Relaxed structures from a DFT study of gaseous WF2Cl3; name: trichlorodifluorotungsten

They can include metastable forms and fragments. An ion may have rearranged or come apart. Learned potentials proposed many of the starting structures.

The neutral form of WF2Cl3 (3 Cl, 2 F and 1 W atoms, doublet), relaxed in ωB97X-D3(BJ):
6
pbc="F F F"
W -0.093 -0.016 -0.05
F 0.105 -1.023 -1.553
F -1.481 0.794 0.807
Cl 1.841 0.31 1
Cl -0.536 -1.939 1.127
Cl 0.166 1.874 -1.331

The cation of WF2Cl3 (3 Cl, 2 F and 1 W atoms, charge +1, singlet), relaxed in ωB97X-D3(BJ):
6
pbc="F F F"
W 0 0 -0.001
F 0.888 -0.929 -1.292
F -0.886 0.928 1.293
Cl 1.858 0.23 1.112
Cl -1.281 -1.725 0.362
Cl -0.579 1.497 -1.473

The anion of WF2Cl3 (3 Cl, 2 F and 1 W atoms, charge -1, triplet), relaxed in ωB97X-D3(BJ):
6
pbc="F F F"
W -0.038 -0.006 -0.02
F -0.089 -0.96 -1.639
F -1.609 0.707 0.726
Cl 1.962 0.295 1.057
Cl -0.459 -2.053 1.154
Cl 0.234 2.017 -1.278
